Relaxed structures from a DFT study of these cases:
- an O dangling bond (backed by two Al) with added H near the interface of amorphous Al2O3 on monolayer MoS2
- an O dangling bond (backed by two Al) near the interface of amorphous Al2O3 on monolayer MoS2

They can include metastable forms and reference structures, such as a clean host or a free molecule. Learned potentials proposed many of the starting structures, and made any amorphous part.

A periodic cell (Al60H9Mo16O94S32, charge +1), relaxed in r2SCAN+rVV10:
211
Lattice="12.6898 0 0 0 10.9897 0 0 0 19.6064" pbc="T T T"
S 3.684 1.63 1.526
S 6.855 1.627 1.529
S 10.023 1.626 1.538
S 5.266 4.369 1.527
S 8.44 4.371 1.529
S 11.618 4.372 1.529
S 0.51 7.12 1.508
S 3.693 7.109 1.515
S 6.855 7.117 1.531
S 10.015 7.128 1.525
S 2.11 9.862 1.531
S 5.277 9.867 1.522
S 8.438 9.869 1.531
S 11.577 9.868 1.546
S 0.481 1.643 1.607
S 2.087 4.372 1.553
Mo 2.102 0.714 3.086
Mo 5.268 0.71 3.083
Mo 8.434 0.708 3.091
Mo 11.596 0.703 3.109
Mo 0.505 3.479 3.126
Mo 3.683 3.457 3.093
Mo 6.853 3.457 3.09
Mo 10.028 3.465 3.091
Mo 2.099 6.212 3.077
Mo 5.268 6.196 3.086
Mo 8.44 6.201 3.085
Mo 11.612 6.213 3.07
Mo 0.494 8.946 3.069
Mo 3.699 8.937 3.075
Mo 6.859 8.953 3.087
Mo 10.015 8.953 3.1
S 3.685 1.619 4.638
S 6.848 1.625 4.649
S 10.017 1.633 4.65
S 11.604 4.411 4.638
S 0.509 7.124 4.632
S 3.686 7.115 4.642
S 6.853 7.118 4.643
S 10.028 7.118 4.641
S 2.093 9.84 4.593
S 5.269 9.867 4.641
S 0.506 1.623 4.662
S 2.106 4.398 4.657
S 5.268 4.368 4.651
S 8.44 4.372 4.651
S 8.433 9.87 4.658
S 11.613 9.856 4.653
H 1.959 10.698 6.52
H 8.268 6.955 6.754
H 8.974 2.211 7.156
H 3.14 2.324 7.27
O 2.177 2.639 7.321
O 11.292 3.504 7.345
O 2.206 10.915 7.433
O 10.472 9.142 7.623
O 11.595 6.578 7.67
O 8.471 6.862 7.698
O 12.272 0.654 7.825
O 4.65 2.011 7.8
O 0.676 8.878 7.794
O 9.344 1.698 7.883
O 1.016 5.333 8.025
O 6.607 4.507 8.064
O 3.811 4.757 8.083
Al 11.947 4.888 8.091
Al 1.27 1.33 8.198
Al 11.156 2.021 8.178
Al 0.706 7.13 8.244
Al 10.171 7.545 8.155
Al 11.924 9.874 8.163
O 2.68 7.553 8.27
Al 5.192 3.57 8.414
Al 2.43 9.351 8.374
O 4.507 9.899 8.383
Al 2.139 4.048 8.455
O 5.584 7.111 8.522
Al 7.091 6.045 8.602
Al 5.043 0.602 8.743
Al 3.92 6.393 8.705
O 6.708 1.065 9.226
O 0.475 2.789 9.207
Al 5.488 8.708 9.272
Al 8.448 1.408 9.401
O 2.347 1.159 9.616
O 11.532 4.856 9.835
O 10.064 7.237 9.876
O 10.885 1.937 9.965
O 0.204 7.313 9.972
O 11.938 9.906 9.958
O 9.342 0.061 10.109
O 2.028 9.67 10.104
O 5.189 3.311 10.215
O 2.583 3.797 10.152
O 6.87 9.335 10.177
O 7.566 6.209 10.309
O 3.743 6.129 10.48
O 4.738 0.387 10.637
Al 1.597 2.413 10.647
O 8.001 2.605 10.635
Al 11.757 3.32 10.666
Al 11.495 6.42 10.725
Al 11.222 0.306 10.807
O 4.576 8.602 10.788
Al 0.501 8.871 10.815
Al 2.926 0.113 10.887
Al 6.216 1.928 10.905
Al 8.244 10.105 11.035
Al 3.981 4.423 11.1
Al 8.906 7.168 11.298
O 0.207 0.857 11.402
Al 5.669 9.98 11.519
Al 3.498 7.482 11.598
O 0.458 3.238 11.845
Al 6.819 5.626 11.788
O 9.157 8.855 11.838
O 7.088 0.208 11.912
O 10.543 3.591 12.026
O 2.606 1.686 12.145
Al 8.838 3.144 12.063
O 10.226 6.289 12.107
O 1.816 7.979 12.093
O 12.566 5.74 12.23
O 5.314 4.943 12.276
O 12.082 8.475 12.308
H 2.547 9.328 12.386
O 3.197 10.112 12.385
O 10.634 10.862 12.501
O 2.866 4.399 12.63
O 5.886 2.262 12.654
O 7.719 4.354 12.685
O 7.683 6.861 12.734
Al 0.725 1.568 12.933
Al 10.549 9.142 13.008
Al 0.994 4.459 13.087
Al 10.938 4.991 13.095
Al 0.478 7.204 13.116
O 5.826 9.284 13.065
O 8.829 1.817 13.198
O 4.034 7.131 13.302
Al 7.114 1.209 13.628
Al 3.202 2.734 13.61
Al 10.317 1.072 13.736
Al 6.104 3.814 13.704
O 1.355 0.131 13.909
Al 3.399 5.604 14.008
Al 3.062 10.866 13.952
O 11.976 1.621 14.105
O 1.477 2.9 14.143
Al 8.106 5.79 14.095
O 1.571 5.925 14.112
Al 4.888 8.44 14.173
O 12.184 4.406 14.308
O 9.64 4.881 14.324
O 4.344 3.904 14.485
O 9.5 8.698 14.494
O 3.788 1.308 14.631
O 12.125 7.214 14.661
O 6.907 2.606 14.827
O 6.573 5.27 14.803
O 7.093 10.843 14.819
Al 7.69 9.099 14.99
O 3.622 9.518 14.955
O 11.72 9.807 14.975
Al 0.228 0.035 15.207
O 9.809 0.483 15.271
Al 12.598 2.894 15.402
O 6.09 8.293 15.448
Al 0.075 5.697 15.662
O 8.446 6.694 15.692
O 3.672 5.916 15.79
Al 10.146 7.185 15.781
Al 9.933 4.399 16.039
Al 12.574 8.415 16.015
Al 10.138 9.877 16.118
O 0.502 1.38 16.323
O 10.825 2.886 16.253
Al 4.423 4.372 16.264
O 1.149 9.686 16.272
Al 4.121 1.469 16.404
O 11.022 5.731 16.399
O 0.701 4.179 16.48
Al 7.052 2.792 16.59
Al 7.097 5.544 16.585
O 1.006 7.042 16.613
Al 2.883 9.571 16.558
O 8.358 9.665 16.578
Al 7.128 0.066 16.677
Al 9.892 1.465 16.729
O 3.365 3.031 16.797
O 8.355 4.199 16.767
O 10.938 8.378 16.809
O 5.778 1.339 16.864
O 5.923 4.116 17.042
Al 2.678 6.654 17.102
O 3.037 0.254 17.207
O 8.198 1.497 17.178
Al 5.586 8.118 17.16
O 3.675 8.178 17.318
O 10.664 0.083 17.521
Al 1.995 3.862 17.618
O 6.325 6.69 17.647
Al 1.399 0.856 17.726
O 5.974 9.819 17.658
H 11.421 10.951 18.131
O 2.709 5.312 18.173
H 5.511 10.228 18.399
O 1.572 2.427 18.591
O 0.388 10.891 18.737
H 0.606 10.033 19.104
H 1.084 2.431 19.437

A periodic cell (Al60H9Mo16O94S32, charge +1), relaxed in r2SCAN+rVV10:
211
Lattice="12.6898 0 0 0 10.9897 0 0 0 19.6064" pbc="T T T"
S 6.763 1.648 1.524
S 9.933 1.647 1.53
S 3.597 1.652 1.529
S 5.175 4.391 1.526
S 8.347 4.395 1.517
S 11.531 4.394 1.517
S 0.428 7.141 1.502
S 3.604 7.131 1.518
S 6.763 7.142 1.53
S 9.926 7.151 1.516
S 2.024 9.885 1.537
S 5.185 9.887 1.534
S 8.345 9.888 1.525
S 11.493 9.89 1.537
S 0.395 1.656 1.6
S 2 4.386 1.555
Mo 2.015 0.736 3.089
Mo 5.181 0.732 3.086
Mo 8.343 0.728 3.082
Mo 11.51 0.723 3.102
Mo 0.414 3.498 3.118
Mo 3.594 3.477 3.097
Mo 6.766 3.478 3.084
Mo 9.937 3.492 3.077
Mo 2.011 6.229 3.076
Mo 5.181 6.217 3.087
Mo 8.351 6.222 3.077
Mo 11.526 6.235 3.058
Mo 0.407 8.967 3.067
Mo 3.608 8.957 3.082
Mo 6.771 8.973 3.091
Mo 9.928 8.976 3.09
S 3.6 1.64 4.641
S 6.764 1.649 4.646
S 9.928 1.66 4.631
S 5.184 4.388 4.65
S 8.353 4.395 4.643
S 11.51 4.435 4.624
S 0.419 7.143 4.627
S 3.597 7.132 4.643
S 6.769 7.137 4.644
S 9.942 7.14 4.629
S 1.999 9.866 4.6
S 5.181 9.888 4.647
S 11.524 9.879 4.645
S 0.418 1.649 4.658
S 2.011 4.414 4.658
S 8.349 9.891 4.654
H 1.975 10.683 6.576
H 8.34 7.14 6.758
H 9.09 1.447 6.922
H 3.273 2.363 7.302
O 11.417 3.495 7.316
O 2.307 2.627 7.403
O 2.306 10.923 7.458
O 10.536 9.163 7.582
O 11.669 6.598 7.669
O 8.536 6.994 7.695
O 12.389 0.674 7.769
O 9.48 1.496 7.802
O 4.847 2.164 7.775
O 0.734 8.928 7.846
O 6.657 4.709 7.896
O 3.846 4.854 8.016
O 1.083 5.35 8.044
Al 11.199 1.993 8.088
Al 12.016 4.896 8.074
O 2.742 7.61 8.13
Al 11.977 9.924 8.091
Al 0.767 7.158 8.23
Al 10.248 7.579 8.168
Al 1.375 1.316 8.257
Al 5.278 3.77 8.323
O 6.998 0.421 8.418
Al 2.535 9.386 8.425
Al 5.301 0.642 8.514
Al 2.228 4.085 8.47
Al 7.147 6.185 8.572
Al 3.985 6.49 8.615
O 5.635 7.25 8.585
O 4.477 9.957 8.595
Al 8.386 1.072 9.174
O 0.595 2.753 9.222
Al 5.588 8.82 9.446
O 2.375 0.976 9.761
O 11.609 4.801 9.812
O 10.907 1.914 9.857
O 10.168 7.227 9.88
O 11.933 9.97 9.887
O 0.268 7.294 9.989
O 9.344 0.008 10.198
O 2.709 3.774 10.156
O 5.331 3.79 10.165
O 2.106 9.223 10.228
O 5.107 1.012 10.298
O 7.632 6.241 10.273
O 7.845 2.322 10.429
O 3.547 6.316 10.368
O 6.948 9.286 10.448
Al 11.811 3.237 10.614
Al 1.664 2.413 10.651
Al 11.576 6.342 10.726
Al 0.357 8.915 10.739
Al 11.171 0.326 10.784
Al 6.089 2.365 10.93
Al 3.559 0.608 11.017
O 4.685 8.585 10.976
Al 3.933 4.698 11.138
Al 3.065 7.915 11.051
Al 9 7.13 11.306
Al 8.332 10.079 11.262
O 0.131 0.904 11.383
Al 6.838 5.6 11.717
Al 8.786 2.987 11.843
O 0.502 3.234 11.819
O 10.505 3.475 11.927
O 9.295 8.778 11.925
Al 5.804 9.727 11.947
O 2.738 1.807 12.125
O 10.305 6.185 12.063
O 7.115 0.001 12.237
O 12.659 5.727 12.204
O 5.276 5.125 12.331
O 12.179 8.488 12.289
O 7.606 4.156 12.41
O 4.15 10.578 12.365
O 2.019 7.833 12.469
O 10.616 10.848 12.483
O 5.77 2.308 12.668
O 2.854 4.469 12.67
O 7.809 6.715 12.698
Al 0.719 1.56 12.891
O 8.79 1.795 13.123
Al 0.981 4.443 13.087
Al 10.854 4.849 13.061
Al 0.486 7.169 13.141
Al 10.668 9.155 13.136
H 3.01 7.55 13.251
O 6.268 8.825 13.382
Al 3.222 2.762 13.648
O 1.486 0.082 13.723
Al 10.294 1.079 13.688
Al 7.074 1.211 13.664
Al 6.101 3.858 13.699
O 3.92 7.137 13.716
Al 3.237 10.877 13.832
O 11.99 1.554 14.056
O 1.47 2.867 14.11
Al 3.325 5.537 14.17
Al 8.114 5.856 14.175
O 12.118 4.326 14.252
O 9.54 4.79 14.273
O 1.499 5.809 14.256
Al 4.953 8.35 14.403
O 4.335 3.924 14.537
O 9.475 8.653 14.544
O 12.119 7.199 14.634
O 3.751 1.343 14.683
O 6.892 2.629 14.816
O 6.592 5.271 14.799
O 11.71 9.771 14.803
Al 7.51 9.15 14.902
O 3.721 9.573 14.931
O 6.909 10.896 14.904
Al 0.308 10.936 15.03
O 9.751 0.46 15.2
Al 12.573 2.828 15.368
Al 0.067 5.657 15.633
O 6.061 8.283 15.719
O 8.445 6.633 15.783
Al 10.113 7.195 15.812
Al 9.898 4.364 16.001
O 3.569 5.79 15.975
Al 12.569 8.378 15.981
O 1.179 9.614 16.073
Al 10.048 9.848 16.055
O 0.505 1.275 16.215
O 10.792 2.839 16.195
Al 4.406 4.298 16.337
O 10.991 5.706 16.334
Al 4.075 1.437 16.448
O 0.646 4.113 16.455
Al 2.889 9.542 16.5
O 8.284 9.664 16.523
Al 7.038 2.762 16.592
O 0.94 7.014 16.648
Al 7.061 0.036 16.742
Al 9.851 1.424 16.678
Al 7.091 5.52 16.651
O 8.345 4.157 16.785
O 10.947 8.408 16.774
O 5.734 1.342 16.923
O 3.329 3.005 16.887
O 5.926 4.093 17.064
O 2.992 0.203 17.211
O 8.171 1.464 17.173
Al 2.583 6.62 17.223
Al 5.569 8.088 17.382
O 3.62 8.154 17.353
O 10.615 0.038 17.45
Al 1.908 3.838 17.645
Al 1.341 0.8 17.668
O 6.312 6.622 17.778
O 5.97 9.808 17.846
H 11.377 10.857 18.042
O 2.484 5.3 18.325
O 1.45 2.364 18.554
H 5.529 10.238 18.59
O 0.332 10.739 18.577
H 0.609 10.121 19.255
H 0.939 2.352 19.386

A periodic cell (Al60H9Mo16O94S32, net moment 1 μB), relaxed in r2SCAN+rVV10:
211
Lattice="12.6898 0 0 0 10.9897 0 0 0 19.6064" pbc="T T T"
S 3.606 1.721 1.514
S 6.772 1.722 1.518
S 9.935 1.723 1.529
S 2.002 4.467 1.526
S 5.186 4.465 1.515
S 8.354 4.47 1.517
S 11.528 4.472 1.513
S 0.425 7.219 1.499
S 3.612 7.204 1.508
S 6.772 7.214 1.525
S 9.929 7.226 1.519
S 2.028 9.957 1.536
S 5.198 9.96 1.517
S 8.353 9.962 1.526
S 11.49 9.962 1.542
S 0.392 1.728 1.598
Mo 2.024 0.814 3.076
Mo 5.185 0.804 3.07
Mo 8.348 0.805 3.078
Mo 11.502 0.794 3.1
Mo 0.417 3.579 3.099
Mo 3.597 3.551 3.071
Mo 6.769 3.554 3.075
Mo 9.94 3.565 3.074
Mo 2.011 6.305 3.061
Mo 5.188 6.289 3.075
Mo 8.353 6.296 3.074
Mo 11.528 6.309 3.056
Mo 0.403 9.038 3.064
Mo 3.622 9.028 3.066
Mo 6.774 9.045 3.082
Mo 9.928 9.048 3.093
S 0.423 1.725 4.639
S 3.607 1.719 4.619
S 6.764 1.723 4.633
S 9.927 1.736 4.632
S 2.019 4.487 4.63
S 5.183 4.46 4.631
S 8.355 4.468 4.633
S 11.52 4.506 4.614
S 0.427 7.214 4.617
S 3.6 7.206 4.626
S 6.771 7.21 4.635
S 9.944 7.211 4.628
S 2.01 9.941 4.581
S 5.186 9.963 4.629
S 8.348 9.967 4.646
S 11.528 9.952 4.642
H 2.036 10.654 6.556
H 8.359 6.934 6.761
H 8.992 1.791 7.002
H 3.187 2.314 7.287
O 11.369 3.511 7.337
O 2.223 2.629 7.356
O 2.264 10.899 7.472
O 10.511 9.132 7.623
O 11.673 6.589 7.731
O 8.534 6.863 7.713
O 12.32 0.651 7.805
O 4.696 2.027 7.794
O 9.406 1.604 7.852
O 0.729 8.897 7.906
O 6.659 4.536 8.048
Al 11.184 2.013 8.123
O 3.875 4.782 8.08
Al 12.014 4.883 8.104
O 1.083 5.34 8.073
Al 11.952 9.888 8.141
Al 1.313 1.313 8.219
Al 10.224 7.542 8.179
Al 0.772 7.138 8.305
O 2.728 7.574 8.335
Al 5.261 3.584 8.397
Al 2.227 4.062 8.443
O 4.537 9.888 8.449
Al 2.503 9.377 8.474
Al 7.147 6.059 8.612
O 5.643 7.135 8.568
Al 5.129 0.607 8.709
Al 3.985 6.414 8.713
O 6.797 1.063 9.153
O 0.492 2.749 9.236
Al 5.573 8.735 9.338
Al 8.515 1.398 9.397
O 2.355 1.093 9.66
O 11.59 4.823 9.847
O 10.841 1.936 9.901
O 10.128 7.227 9.902
O 11.907 9.927 9.941
O 2.647 3.762 10.135
O 0.278 7.319 10.051
O 9.337 0.052 10.191
O 5.261 3.354 10.201
O 7.623 6.194 10.321
O 6.919 9.343 10.254
O 2.092 9.649 10.262
O 4.846 0.503 10.546
O 3.749 6.118 10.486
Al 1.643 2.399 10.638
O 8.014 2.569 10.645
Al 11.805 3.252 10.639
Al 11.546 6.378 10.733
Al 11.157 0.311 10.801
Al 0.445 8.946 10.783
Al 6.21 1.905 10.888
O 4.681 8.569 10.852
Al 3.096 0.141 10.962
Al 4.027 4.404 11.099
Al 8.247 10.093 11.134
Al 8.967 7.156 11.335
O 0.118 0.882 11.392
Al 3.61 7.459 11.605
Al 5.624 9.961 11.735
O 0.507 3.225 11.839
Al 6.869 5.593 11.792
O 9.221 8.839 11.883
O 7.052 0.191 12.008
O 10.576 3.528 12.018
O 2.613 1.654 12.14
Al 8.852 3.12 12.062
O 10.294 6.248 12.117
O 12.621 5.705 12.231
O 1.906 7.961 12.228
O 5.33 4.968 12.292
O 12.174 8.489 12.348
O 3.83 10.265 12.416
O 10.629 10.848 12.511
O 2.907 4.353 12.619
O 5.849 2.285 12.653
O 7.725 4.308 12.691
O 7.77 6.794 12.744
H 2.137 8.793 12.679
Al 0.755 1.532 12.894
Al 1.04 4.42 13.095
Al 10.958 4.922 13.097
Al 10.616 9.148 13.096
O 8.825 1.813 13.215
Al 0.453 7.129 13.171
O 6.203 9.039 13.179
O 4.093 7.115 13.287
Al 7.087 1.255 13.645
Al 3.235 2.715 13.64
Al 10.324 1.068 13.725
Al 6.068 3.822 13.745
O 1.434 0.005 13.772
Al 3.181 10.837 13.892
Al 3.471 5.567 14.001
O 12.017 1.55 14.083
O 1.494 2.848 14.141
Al 8.126 5.727 14.114
O 1.622 5.891 14.099
Al 4.954 8.379 14.191
O 12.212 4.361 14.313
O 9.655 4.799 14.318
O 4.31 3.913 14.549
O 9.479 8.635 14.501
O 3.796 1.288 14.646
O 12.137 7.141 14.683
O 6.877 2.615 14.843
O 6.571 5.263 14.794
Al 7.528 9.151 14.79
O 6.977 10.903 14.824
O 3.676 9.475 14.925
O 11.706 9.739 14.872
Al 0.277 10.922 15.09
O 9.794 0.441 15.231
Al 12.601 2.813 15.389
O 6.068 8.264 15.522
Al 0.032 5.623 15.71
O 3.748 6.007 15.727
O 8.454 6.562 15.74
Al 10.091 7.147 15.819
Al 12.561 8.353 16.016
Al 9.893 4.347 16.052
O 1.178 9.574 16.11
Al 10.058 9.816 16.053
O 10.81 2.827 16.226
O 0.522 1.267 16.253
Al 4.117 1.418 16.408
O 10.995 5.682 16.413
O 0.666 4.103 16.511
Al 4.283 4.426 16.457
Al 2.896 9.526 16.514
O 8.281 9.627 16.458
Al 7.004 2.752 16.613
Al 7.059 5.494 16.591
Al 7.094 0.02 16.681
Al 9.867 1.403 16.707
O 0.986 6.95 16.658
O 3.314 2.929 16.789
O 8.317 4.13 16.786
O 10.925 8.357 16.783
O 5.76 1.306 16.903
O 5.867 4.087 17.037
Al 2.703 6.644 17.029
O 3.02 0.189 17.18
O 8.177 1.447 17.16
Al 5.594 8.086 17.215
O 3.656 8.159 17.336
O 10.615 0.001 17.476
Al 1.972 3.746 17.612
Al 1.382 0.78 17.694
O 6.299 6.632 17.677
O 5.977 9.784 17.72
O 2.946 5.152 17.91
H 11.368 10.824 18.079
H 5.557 10.175 18.497
O 1.514 2.339 18.587
O 0.369 10.697 18.564
H 1.008 2.324 19.433
H 0.62 10.216 19.356

A periodic cell (Al60H9Mo16O94S32, charge -1), relaxed in r2SCAN+rVV10:
211
Lattice="12.6898 0 0 0 10.9897 0 0 0 19.6064" pbc="T T T"
S 3.63 1.695 1.546
S 6.798 1.695 1.546
S 5.213 4.44 1.544
S 8.382 4.442 1.541
S 11.564 4.441 1.54
S 0.459 7.192 1.526
S 3.638 7.184 1.541
S 6.797 7.189 1.548
S 9.962 7.2 1.54
S 8.382 9.936 1.55
S 0.426 1.704 1.623
S 9.968 1.693 1.552
S 2.035 4.441 1.561
S 2.059 9.931 1.556
S 5.218 9.934 1.55
S 11.528 9.937 1.562
Mo 2.048 0.782 3.108
Mo 5.214 0.779 3.106
Mo 8.379 0.778 3.107
Mo 11.543 0.77 3.126
Mo 0.449 3.546 3.136
Mo 3.63 3.525 3.109
Mo 6.798 3.527 3.106
Mo 9.974 3.536 3.101
Mo 2.045 6.28 3.097
Mo 5.215 6.266 3.107
Mo 8.385 6.272 3.099
Mo 11.56 6.28 3.083
Mo 0.443 9.018 3.09
Mo 3.641 9.008 3.107
Mo 6.803 9.021 3.11
Mo 9.964 9.024 3.118
S 2.033 9.918 4.626
S 0.452 1.697 4.681
S 3.632 1.69 4.661
S 6.796 1.697 4.668
S 9.963 1.707 4.66
S 5.215 4.436 4.67
S 8.386 4.442 4.664
S 2.049 4.46 4.672
S 11.547 4.477 4.654
S 0.452 7.191 4.651
S 3.629 7.181 4.668
S 6.801 7.185 4.664
S 9.979 7.186 4.653
S 5.216 9.938 4.668
S 8.381 9.94 4.677
S 11.559 9.926 4.673
H 8.441 6.969 6.743
H 1.95 10.616 6.68
H 9.034 2.124 7.114
H 3.256 2.305 7.377
O 2.276 2.627 7.396
O 11.421 3.509 7.359
O 2.281 10.894 7.545
O 10.638 9.112 7.626
O 11.716 6.571 7.736
O 8.62 6.84 7.684
O 12.37 0.634 7.831
O 4.722 2.032 7.822
O 9.44 1.663 7.854
O 0.86 8.842 7.902
O 6.696 4.513 8.021
O 3.94 4.783 8.049
O 1.119 5.332 8.075
Al 11.247 2.01 8.174
Al 12.047 4.886 8.173
Al 10.292 7.532 8.212
Al 12.077 9.841 8.214
Al 1.345 1.329 8.286
O 5.772 7.245 8.344
Al 2.314 4.111 8.422
Al 0.873 7.109 8.415
O 4.537 9.895 8.414
Al 5.309 3.579 8.493
O 2.88 7.494 8.472
Al 2.615 9.322 8.527
Al 7.177 6.065 8.564
Al 5.151 0.599 8.737
Al 4.238 6.364 8.813
O 6.832 1.012 9.136
O 0.509 2.755 9.269
Al 5.554 8.718 9.304
Al 8.541 1.394 9.395
O 2.367 1.133 9.724
O 10.873 1.916 9.926
O 11.595 4.859 9.897
O 10.118 7.244 9.92
O 12.014 9.912 9.994
O 9.365 0.011 10.128
O 2.693 3.877 10.137
O 0.27 7.338 10.081
O 7.645 6.171 10.249
O 6.873 9.358 10.213
O 5.27 3.202 10.279
O 4.992 5.762 10.316
O 2.199 9.597 10.302
O 4.848 0.444 10.557
Al 1.701 2.496 10.671
O 8.028 2.526 10.651
Al 11.781 3.273 10.678
Al 11.175 0.278 10.819
Al 11.511 6.464 10.827
O 4.653 8.518 10.813
Al 3.094 0.143 10.998
Al 6.248 1.81 10.954
H 2.764 6.556 10.98
Al 0.491 8.903 10.984
Al 4.111 4.404 11.141
Al 8.207 10.105 11.051
Al 8.838 7.08 11.284
O 0.072 0.838 11.478
Al 6.491 5.715 11.585
Al 3.191 7.944 11.698
Al 5.611 9.909 11.69
O 0.498 3.232 11.846
O 9.05 8.79 11.808
O 7.047 0.203 11.957
O 10.537 3.513 12.013
Al 8.782 3.187 12.075
O 10.133 6.194 12.133
O 2.598 1.645 12.166
O 11.846 8.301 12.245
O 12.52 5.717 12.281
O 1.567 8.321 12.41
O 3.808 10.201 12.423
O 10.538 10.798 12.505
O 2.859 4.297 12.629
O 7.557 4.355 12.571
O 5.158 4.984 12.591
O 7.539 6.803 12.631
O 5.847 2.244 12.694
Al 0.722 1.539 12.928
Al 10.403 9.066 12.938
Al 1.013 4.457 13.107
Al 10.901 4.912 13.087
O 8.799 1.839 13.209
Al 0.409 7.196 13.177
O 6.189 9.091 13.185
O 3.943 7.289 13.253
Al 10.281 1.049 13.71
Al 7.085 1.265 13.659
Al 3.183 2.699 13.679
Al 6.047 3.804 13.762
Al 3.593 5.597 13.821
O 1.383 0.056 13.853
Al 3.102 10.781 13.885
Al 8.024 5.71 13.953
O 11.963 1.546 14.113
O 1.57 5.905 14.098
O 1.437 2.851 14.165
O 9.54 4.706 14.247
Al 4.903 8.429 14.162
O 12.152 4.359 14.313
O 9.441 8.687 14.453
O 3.735 1.239 14.648
O 4.296 3.808 14.593
O 12.063 7.187 14.697
O 6.553 5.24 14.813
Al 7.492 9.153 14.758
O 6.964 10.915 14.822
O 6.901 2.621 14.866
O 3.656 9.508 14.98
O 11.708 9.786 15.025
Al 0.234 0.002 15.154
O 9.75 0.453 15.236
Al 12.547 2.848 15.392
O 6.038 8.258 15.485
Al 0.028 5.654 15.647
O 3.775 5.989 15.629
O 8.461 6.566 15.607
Al 10.106 7.148 15.728
Al 9.837 4.362 15.989
Al 12.523 8.401 16.028
Al 10.04 9.82 16.04
O 10.766 2.849 16.233
O 0.488 1.331 16.308
O 10.963 5.672 16.349
O 1.139 9.649 16.309
Al 4.097 1.416 16.384
Al 4.287 4.401 16.362
O 0.629 4.138 16.502
Al 7.072 5.521 16.546
O 8.256 9.629 16.45
Al 6.984 2.781 16.627
O 0.98 6.993 16.615
Al 2.886 9.543 16.551
Al 7.082 0.033 16.662
Al 9.826 1.427 16.693
O 3.302 2.921 16.806
O 8.303 4.156 16.816
O 10.863 8.339 16.796
O 5.736 1.31 16.905
Al 2.708 6.64 16.901
O 5.846 4.112 17.053
O 3.032 0.201 17.247
O 8.147 1.463 17.186
Al 5.593 8.086 17.174
O 3.659 8.143 17.322
O 10.563 0.039 17.512
Al 1.958 3.773 17.558
Al 1.383 0.796 17.704
O 6.369 6.675 17.669
O 5.962 9.793 17.704
O 2.909 5.191 17.858
H 11.336 10.934 18.093
H 5.386 10.256 18.322
O 1.515 2.385 18.594
O 0.394 10.876 18.795
H 0.482 9.924 18.866
H 0.949 2.4 19.387
